Relaxed surfaces of BaZnO2 (P3121)

Miller indices refer to the conventional cell with roughly a = 5.9 Å, c = 6.7 Å. A slab's termination, or an adsorbate's site, needn't be the most stable one. Unless it was free, the lattice is the bulk crystal's, which may come from another functional.

A (01-12) slab (24 Ba, 48 O and 24 Zn atoms), relaxed in r2SCAN:
96
Lattice="5.88 0 0 0 24.413 0 0 0 27.2614" pbc="T T F"
O 0.863 6.807 8.059
O 3.309 14.739 8.548
O 0.592 10.851 8.772
O 0.829 23.102 8.805
Ba 1.77 4.872 9.058
Zn 5.242 6.829 9.192
Ba 1.871 8.728 9.231
Ba 1.991 16.685 9.225
Ba 2.064 0.7 9.404
O 4.291 5.144 9.446
Ba 1.946 12.814 9.37
Zn 4.898 10.375 9.512
Zn 5.097 22.729 9.517
O 4.523 17.335 9.599
Ba 2.105 21.07 9.55
Zn 4.646 15.227 9.7
O 4.763 20.785 9.735
O 4.467 8.479 9.787
Zn 5.233 19 9.771
Zn 4.725 3.401 9.87
O 0.462 2.549 10.163
O 0.469 14.906 10.477
O 3.681 23.395 10.508
O 3.706 11.251 10.706
O 1.066 18.795 10.766
O 0.821 6.306 10.959
O 3.379 2.733 11.071
O 3.472 15.221 11.607
Zn 1.641 2.578 11.865
Zn 1.715 14.64 12.026
O 1.574 0.519 12.132
O 1.575 9.204 12.116
O 1.709 21.454 12.067
Zn 2.361 10.929 12.155
Zn 2.431 23.233 12.159
Ba 4.844 0.928 12.28
Ba 4.907 5.097 12.327
Zn 1.724 7.213 12.318
Ba 4.823 8.887 12.31
Ba 4.799 13.046 12.32
Ba 5.096 17.024 12.259
O 1.551 12.663 12.362
Zn 1.83 19.469 12.406
Ba 4.975 21.163 12.423
O 3.333 6.915 13.322
O 3.518 19.067 13.259
O 0.702 3.177 13.405
O 0.815 15.307 13.631
O 3.755 23.088 13.631
O 0.393 7.067 13.94
O 3.642 10.806 13.856
O 0.578 19.329 14.002
Ba 2.035 17.232 14.838
Ba 1.859 0.936 14.941
O 4.491 1.319 14.899
Zn 4.664 6.77 14.943
Ba 1.967 8.885 14.934
Zn 4.77 18.927 14.856
Ba 1.884 5.095 14.951
Ba 1.904 13.055 14.981
Ba 2.156 21.371 15.002
Zn 5.301 3.053 15.106
O 4.515 4.779 15.145
O 4.514 13.463 15.13
Zn 5.371 15.163 15.103
O 4.649 16.941 15.194
Zn 4.655 23.755 15.235
Zn 4.581 11.404 15.396
O 0.532 23.174 15.655
O 0.439 11.249 16.191
O 3.761 7.676 16.303
O 4.006 19.601 16.495
O 0.766 2.731 16.556
O 0.741 15 16.753
O 3.409 23.489 16.785
O 3.402 11.433 17.098
Zn 1.785 10.581 17.392
O 1.527 5.504 17.474
O 1.823 17.61 17.526
Zn 2.293 19.395 17.49
Zn 1.706 23.169 17.561
Zn 1.958 3.607 17.749
Zn 2.157 15.666 17.745
Ba 5.045 17.325 17.711
O 1.583 21.06 17.663
O 1.351 8.838 17.816
Ba 4.886 1.169 17.891
Ba 5.004 13.282 17.857
Ba 4.811 5.255 18.031
Ba 4.931 21.711 18.037
Zn 2.302 7.153 18.069
Ba 4.71 9.11 18.203
O 3.532 3.131 18.489
O 3.769 15.293 18.457
O 0.369 23.656 18.714
O 3.803 7.175 19.202

A (01-12) slab with Zn2O2 beyond the crystal's formula (24 Ba, 50 O and 26 Zn atoms), relaxed in r2SCAN:
100
Lattice="5.88 0 0 0 24.413 0 0 0 29.3718" pbc="T T F"
Zn 3.035 0.894 8.837
O 3.737 23.632 8.934
O 3.455 2.653 9.311
O 0.389 19.071 9.502
O 0.324 6.637 9.688
O 3.7 15.031 9.774
Ba 4.903 21.116 9.919
Ba 4.877 17.239 10.33
Ba 4.822 4.833 10.401
Ba 4.913 8.707 10.353
Zn 2.07 2.695 10.537
Zn 2.099 14.771 10.532
Zn 2.557 23.177 10.479
O 1.599 9.316 10.622
Ba 4.994 13.12 10.573
Ba 5.282 0.544 10.714
O 1.934 0.686 10.653
Zn 1.641 19.669 10.728
O 1.384 21.751 10.711
Zn 1.67 7.25 10.809
Zn 2.248 11.012 10.823
O 1.772 12.787 10.835
O 3.421 19.305 11.404
O 3.405 6.856 11.498
O 0.715 15.437 11.559
O 0.813 3.341 11.662
O 3.97 10.783 11.832
O 4.02 22.962 11.901
O 0.599 19.46 12.607
O 0.496 7.324 12.659
Zn 4.663 19.054 12.95
O 4.688 1.257 13.109
Zn 4.647 6.678 13.089
O 4.618 13.497 13.132
Zn 5.337 15.289 13.147
O 4.5 16.999 13.217
Ba 2.174 21.401 13.216
Zn 5.41 3.014 13.301
O 4.513 4.689 13.324
Ba 1.885 17.401 13.254
Ba 2.103 0.994 13.429
Ba 2.135 9.109 13.36
Zn 4.74 11.507 13.446
Ba 1.881 5.178 13.477
Ba 1.998 13.24 13.463
Zn 4.778 23.668 13.509
O 0.545 11.126 14.323
O 0.615 23.351 14.302
O 3.813 19.617 14.621
O 3.679 7.308 14.659
O 0.739 15.171 14.712
O 0.873 2.862 14.751
O 3.485 11.353 15.048
O 3.555 23.541 15.069
Ba 4.938 9.24 15.909
Zn 1.8 10.973 15.926
Ba 4.821 17.302 15.895
Ba 5.043 21.486 15.942
Zn 1.838 23.224 15.863
Ba 5.075 13.37 16.012
O 1.573 17.791 16.048
Ba 4.825 5.079 16.118
Zn 2.47 19.466 16.07
Ba 5.114 1.079 16.155
O 1.56 5.481 16.155
Zn 2.397 7.191 16.225
O 1.678 8.983 16.24
Zn 1.707 15.802 16.282
O 1.748 21.223 16.262
Zn 1.723 3.425 16.422
O 3.436 15.156 16.713
O 3.539 3.02 16.764
O 1.03 11.697 17.54
O 1.08 23.93 17.471
O 3.753 19.138 17.71
O 3.654 7.042 17.813
O 0.465 15.624 17.874
O 0.481 3.174 17.968
O 4.712 9.693 18.536
Zn 5.188 11.468 18.548
Zn 4.581 2.811 18.643
Zn 4.609 15.23 18.563
O 4.323 0.729 18.661
O 4.539 13.164 18.75
O 4.874 21.794 18.719
Ba 2.342 21.935 18.658
Zn 5.039 7.709 18.84
Ba 2.054 9.36 18.799
Zn 5.01 19.785 18.834
Zn 5.497 23.715 18.892
Ba 1.937 5.24 19.041
Ba 1.973 13.773 19.019
Ba 1.882 17.646 18.971
Ba 1.963 1.363 19.453
O 0.76 7.449 19.598
O 3.264 15.843 19.684
O 3.329 3.409 19.87
O 0.515 19.826 20.061
O 0.797 23.26 20.438
Zn 0.095 21.585 20.534

A (01-12) slab with O6 beyond the crystal's formula (24 Ba, 54 O and 24 Zn atoms), relaxed in r2SCAN:
102
Lattice="5.88 0 0 0 24.413 0 0 0 29.5849" pbc="T T F"
O 2.91 2.659 8.843
O 0.827 6.804 9.294
O 0.829 18.972 9.279
O 4.036 2.181 9.416
O 3.333 14.777 9.686
O 0.628 10.87 10.003
O 0.682 23.054 9.997
Ba 1.826 4.76 10.162
Ba 1.847 16.88 10.211
Ba 1.939 0.675 10.472
Zn 5.279 6.799 10.517
Ba 1.92 8.747 10.51
Ba 1.898 12.915 10.548
Zn 5.314 18.959 10.525
Ba 1.956 20.913 10.487
Zn 4.91 10.417 10.695
Zn 4.955 22.591 10.654
O 4.299 5.166 10.772
Zn 4.656 3.28 10.945
O 4.512 8.518 10.938
Zn 4.533 15.369 10.949
O 4.337 17.374 10.863
O 4.568 20.695 10.917
O 0.501 2.713 11.486
O 0.395 14.947 11.611
O 3.667 23.437 11.706
O 3.649 11.266 11.779
O 0.806 6.46 12.098
O 0.877 18.681 12.082
O 3.448 2.878 12.462
O 3.441 15.15 12.696
Zn 1.669 2.537 13.086
Zn 1.65 14.744 13.167
O 1.645 21.422 13.209
O 1.609 9.23 13.255
Zn 2.375 10.983 13.323
Zn 2.389 23.177 13.258
O 1.58 0.505 13.371
Ba 4.819 0.855 13.415
Ba 4.95 4.963 13.434
Ba 5.011 17.143 13.436
Zn 1.72 7.256 13.537
Ba 4.842 8.884 13.505
O 1.553 12.712 13.462
Ba 4.8 13.087 13.505
Zn 1.772 19.462 13.541
Ba 4.886 21.078 13.489
O 3.36 6.861 14.445
O 3.405 19.072 14.459
O 0.755 3.156 14.675
O 0.767 15.344 14.777
O 3.707 23.051 14.808
O 3.695 10.826 14.91
O 0.421 7.122 15.14
O 0.465 19.323 15.126
Zn 4.66 6.726 16.048
Zn 4.712 18.933 16.044
Ba 1.86 0.895 16.08
O 4.493 1.27 16.123
Ba 1.902 5.098 16.08
Ba 1.946 17.317 16.096
Ba 2.071 21.252 16.149
Ba 2.01 9.019 16.151
Ba 1.879 13.127 16.17
O 4.52 13.477 16.214
Zn 5.315 3 16.262
O 4.549 4.752 16.33
Zn 5.329 15.218 16.327
O 4.585 16.974 16.376
Zn 4.59 23.652 16.418
Zn 4.609 11.445 16.498
O 0.501 23.245 16.889
O 0.508 11.105 17.122
O 3.746 7.523 17.487
O 3.817 19.714 17.503
O 0.709 2.716 17.806
O 0.727 14.958 17.879
O 3.335 23.448 17.973
O 3.441 11.269 18.099
O 1.572 5.464 18.647
Zn 1.716 10.702 18.64
Zn 1.593 23.027 18.636
O 1.628 17.7 18.668
O 1.397 21.021 18.722
O 1.359 8.816 18.813
Zn 1.97 3.565 18.89
Zn 2.015 15.804 18.931
Ba 4.838 1.067 19.037
Ba 4.86 5.235 19.075
Zn 2.339 7.183 19.068
Ba 4.879 13.307 19.113
Ba 4.896 17.482 19.098
Zn 2.375 19.437 19.06
Ba 4.766 9.223 19.423
Ba 4.787 21.515 19.374
O 3.568 3.112 19.582
O 3.622 15.341 19.588
O 0.393 23.618 19.899
O 1.096 11.801 20.169
O 3.767 7.179 20.291
O 3.769 19.424 20.306
O 5.85 11.324 20.742

A (01-12) slab with O6 beyond the crystal's formula (24 Ba, 54 O and 24 Zn atoms, net moment 8 μB), relaxed in r2SCAN:
102
Lattice="5.88 0 0 0 24.413 0 0 0 29.5849" pbc="T T F"
O 2.936 2.625 8.766
O 3.979 2.12 9.43
O 0.882 6.844 9.378
O 0.825 18.946 9.356
O 3.472 14.601 9.602
O 0.657 10.923 10.016
O 0.635 23.042 9.951
Ba 1.9 4.675 10.344
Ba 1.876 16.814 10.376
Ba 1.881 0.618 10.451
Ba 1.916 12.904 10.542
Zn 5.254 6.827 10.604
Ba 1.98 8.862 10.622
Zn 5.224 18.968 10.62
Ba 1.942 20.989 10.569
Zn 4.936 10.476 10.724
Zn 4.912 22.607 10.655
O 4.36 5.159 10.752
O 4.33 17.315 10.844
Zn 4.698 3.268 10.925
O 4.56 8.569 10.965
Zn 4.576 15.351 10.961
O 4.523 20.711 10.959
O 0.524 2.676 11.468
O 0.444 14.856 11.578
O 3.609 23.459 11.703
O 3.622 11.268 11.787
O 0.891 6.491 12.016
O 0.897 18.666 12.01
O 3.441 2.932 12.434
O 3.42 15.135 12.626
Zn 1.68 2.495 13.089
Zn 1.649 14.704 13.186
O 1.585 21.435 13.226
O 1.615 9.242 13.278
Zn 2.359 23.182 13.278
O 1.537 0.504 13.394
Ba 4.787 0.854 13.381
Ba 4.963 4.952 13.426
Zn 2.386 10.999 13.375
Ba 4.961 17.146 13.44
Zn 1.732 7.274 13.543
Ba 4.858 8.912 13.535
O 1.538 12.699 13.526
Ba 4.794 13.102 13.507
Zn 1.723 19.471 13.535
Ba 4.838 21.094 13.511
O 3.378 6.864 14.457
O 3.36 19.071 14.469
O 0.767 3.19 14.653
O 0.728 15.35 14.753
O 3.668 23.045 14.832
O 3.707 10.792 14.932
O 0.438 7.118 15.128
O 0.42 19.324 15.116
Ba 1.918 5.071 16.05
Zn 4.672 6.709 16.041
Ba 1.854 0.88 16.078
O 4.478 1.284 16.059
Ba 1.898 17.302 16.074
Zn 4.663 18.925 16.05
Ba 2.021 21.249 16.145
Zn 5.326 2.983 16.21
Ba 2.023 9.031 16.159
Ba 1.847 13.129 16.204
O 4.477 13.478 16.191
O 4.555 4.741 16.307
Zn 5.299 15.213 16.306
O 4.525 16.96 16.359
Zn 4.589 23.691 16.399
Zn 4.62 11.487 16.496
O 0.48 23.261 16.959
O 0.501 11.051 17.151
O 3.831 7.492 17.569
O 3.837 19.729 17.575
O 0.682 2.714 17.798
O 0.669 14.936 17.882
O 3.384 23.539 18.006
O 3.464 11.306 18.117
O 1.62 5.414 18.62
O 1.583 17.685 18.626
Zn 1.636 23.044 18.624
Zn 1.758 10.715 18.66
O 1.39 21.08 18.741
O 1.42 8.823 18.833
Zn 1.996 3.506 18.861
Zn 1.972 15.788 18.93
Ba 4.856 1.079 19.043
Ba 4.92 5.121 18.962
Zn 2.314 7.155 18.981
Ba 4.882 17.406 19.016
Zn 2.284 19.428 18.965
Ba 4.821 13.364 19.134
Ba 4.84 9.307 19.241
Ba 4.816 21.582 19.209
O 3.597 3.06 19.569
O 3.575 15.353 19.634
O 0.532 23.795 19.983
O 3.822 7.139 20.207
O 1.039 11.862 20.155
O 3.764 19.449 20.229
O 5.876 11.357 20.819

A (01-12) slab with BaZn beyond the crystal's formula (24 Ba, 46 O and 24 Zn atoms), relaxed in r2SCAN:
94
Lattice="5.88 0 0 0 24.413 0 0 0 26.7951" pbc="T T F"
O 3.264 2.601 8.226
O 0.701 22.991 8.452
O 0.747 10.887 8.613
Ba 1.875 0.733 9.029
Ba 1.94 4.566 8.976
Zn 4.866 15.147 8.979
Ba 1.877 12.955 9.157
Zn 4.988 22.746 9.236
O 4.476 5.201 9.3
Ba 2.034 8.907 9.334
Zn 4.994 10.617 9.32
O 4.639 17.294 9.287
Ba 2.028 21.092 9.265
Zn 4.595 3.125 9.379
Ba 2.128 16.79 9.396
Zn 5.158 6.869 9.533
Zn 5.188 19.015 9.5
O 4.681 8.646 9.558
O 4.682 20.778 9.557
O 0.405 2.758 10.168
O 3.591 23.448 10.23
O 3.581 11.267 10.321
O 0.503 14.943 10.297
O 0.987 6.608 10.539
O 1.04 18.803 10.542
O 3.385 3.106 11.264
O 3.308 15.419 11.433
Zn 1.657 2.488 11.741
O 1.648 21.454 11.807
Zn 2.345 23.236 11.842
O 1.656 9.247 11.867
Zn 1.652 14.663 11.891
O 1.467 0.509 11.981
Ba 4.732 0.958 11.984
Ba 5.042 4.872 11.999
Zn 2.382 11.02 11.958
Ba 4.722 13.242 12.034
Ba 5.105 17.022 11.997
O 1.477 12.686 12.053
Zn 1.779 7.27 12.172
Ba 4.93 8.992 12.217
Zn 1.806 19.501 12.188
Ba 4.937 21.189 12.193
O 3.467 6.872 13.024
O 3.502 19.064 13.011
O 0.735 3.107 13.332
O 3.63 23.136 13.345
O 3.675 10.875 13.464
O 0.69 15.26 13.45
O 0.527 7.11 13.771
O 0.562 19.331 13.784
Ba 1.99 4.99 14.578
Zn 4.719 6.713 14.623
Ba 1.997 17.206 14.602
Zn 4.746 18.894 14.607
O 4.417 1.297 14.742
Ba 1.782 0.74 14.761
Zn 5.322 2.963 14.837
Ba 2.102 9.11 14.796
Ba 1.792 13.025 14.811
O 4.407 13.473 14.815
Ba 2.165 21.374 14.798
O 4.596 4.735 14.928
Zn 4.592 23.732 14.904
Zn 5.285 15.159 14.953
O 4.588 16.941 14.989
Zn 4.597 11.495 15.054
O 0.368 22.977 15.362
O 0.445 10.876 15.531
O 3.927 7.374 16.256
O 3.98 19.592 16.253
O 0.641 2.715 16.474
O 3.443 23.452 16.498
O 3.345 11.224 16.628
O 0.651 14.947 16.565
O 1.741 5.336 17.237
O 1.742 17.617 17.238
Zn 2.218 7.113 17.263
Zn 2.248 19.38 17.295
Zn 1.655 10.858 17.416
Ba 5.068 21.605 17.399
Zn 2.055 3.365 17.475
Ba 4.974 5.075 17.461
O 1.536 8.782 17.495
Ba 4.968 17.303 17.53
O 1.699 21.102 17.508
Ba 4.817 1.028 17.638
Zn 2.048 15.649 17.559
Ba 4.88 9.416 17.819
Ba 4.815 13.25 17.766
Zn 1.926 23.248 17.816
O 3.687 3.095 18.182
O 3.641 15.404 18.343
O 0.324 11.381 18.569
